Relaxed crystal structures

Th5Si3N (P63/mcm), relaxed in r2SCAN:
{"group": "P6_3/mcm", "cell": {"a": 8.83, "c": 6.34}, "sites": [["Th", "6g", 0.2351, 0, 0.25], ["Th", "4d", "1/3", "2/3", 0], ["Si", "6g", 0.6049, 0, 0.25], ["N", "2b", 0, 0, 0]]}

Th3SiN (Pnma), relaxed in r2SCAN:
{"group": "Pnma", "cell": {"a": 7.482, "b": 9.692, "c": 6.508}, "sites": [["Si", "4c", 0.1149, 0.25, 0.9304], ["N", "4b", 0, 0, 0.5], ["Th", "4c", 0.4797, 0.25, 0.1226], ["Th", "8d", 0.3074, 0.0488, 0.6561]]}

Th3SiN (Cmcm), relaxed in r2SCAN:
{"group": "Cmcm", "cell": {"a": 3.956, "b": 12.255, "c": 9.637}, "sites": [["Si", "4c", 0, 0.251, 0.25], ["N", "4a", 0, 0, 0], ["Th", "4c", 0, 0.9403, 0.25], ["Th", "8f", 0, 0.6339, 0.4456]]}

Th5Si2C (C2/c), relaxed in r2SCAN:
{"group": "C2/c", "cell": {"a": 16.19, "b": 6.41, "c": 7.893, "beta": 96.32}, "sites": [["Th", "8f", 0.0961, 0.1399, 0.4379], ["Th", "8f", 0.2247, 0.5819, 0.3062], ["Th", "4e", 0, 0.6208, 0.25], ["Si", "8f", 0.102, 0.3092, 0.082], ["C", "4d", 0.25, 0.25, 0.5]]}

Th2Si (I4/mcm), relaxed in r2SCAN:
{"group": "I4/mcm", "cell": {"a": 7.385, "c": 6}, "sites": [["Th", "8h", 0.1654, 0.6654, 0], ["Si", "4a", 0, 0, 0.25]]}

Th6RuSi2 (I4/mcm), relaxed in r2SCAN:
{"group": "I4/mcm", "cell": {"a": 7.351, "c": 17.617}, "sites": [["Th", "8h", 0.1661, 0.6661, 0], ["Th", "16l", 0.1627, 0.6627, 0.3325], ["Si", "8f", 0, 0, 0.0948], ["Ru", "4a", 0, 0, 0.25]]}

Th6PdSi2 (I4/mcm), relaxed in r2SCAN:
{"group": "I4/mcm", "cell": {"a": 7.468, "c": 17.276}, "sites": [["Th", "8h", 0.1661, 0.6661, 0], ["Th", "16l", 0.159, 0.659, 0.3336], ["Si", "8f", 0, 0, 0.0917], ["Pd", "4a", 0, 0, 0.25]]}

Th7Si3 (P63mc), relaxed in r2SCAN:
{"group": "P6_3mc", "cell": {"a": 10.368, "c": 6.091}, "sites": [["Th", "2b", "1/3", "2/3", 0.06], ["Th", "6c", 0.1271, 0.8729, 0.2681], ["Th", "6c", 0.5318, 0.4682, 0.0037], ["Si", "6c", 0.81, 0.19, 0.2912]]}

Th6GeSi2 (I4/mcm), relaxed in r2SCAN:
{"group": "I4/mcm", "cell": {"a": 7.405, "c": 18.062}, "sites": [["Th", "8h", 0.1641, 0.6641, 0], ["Th", "16l", 0.1649, 0.6649, 0.3343], ["Si", "8f", 0, 0, 0.0799], ["Ge", "4a", 0, 0, 0.25]]}

Th3NiSi (Pmc21), relaxed in r2SCAN:
{"group": "Pmc2_1", "cell": {"a": 4.352, "b": 7.582, "c": 7.499}, "sites": [["Th", "2a", 0, 0.7146, 0], ["Th", "2b", 0.5, 0.9223, 0.6746], ["Th", "2b", 0.5, 0.5948, 0.3375], ["Si", "2a", 0, 0.1229, 0.8843], ["Ni", "2a", 0, 0.3489, 0.1165]]}

Th6Si2P (I4/mcm), relaxed in r2SCAN:
{"group": "I4/mcm", "cell": {"a": 7.324, "c": 18.085}, "sites": [["Th", "8h", 0.1617, 0.6617, 0], ["Th", "16l", 0.1681, 0.6681, 0.3341], ["Si", "8f", 0, 0, 0.0758], ["P", "4a", 0, 0, 0.25]]}
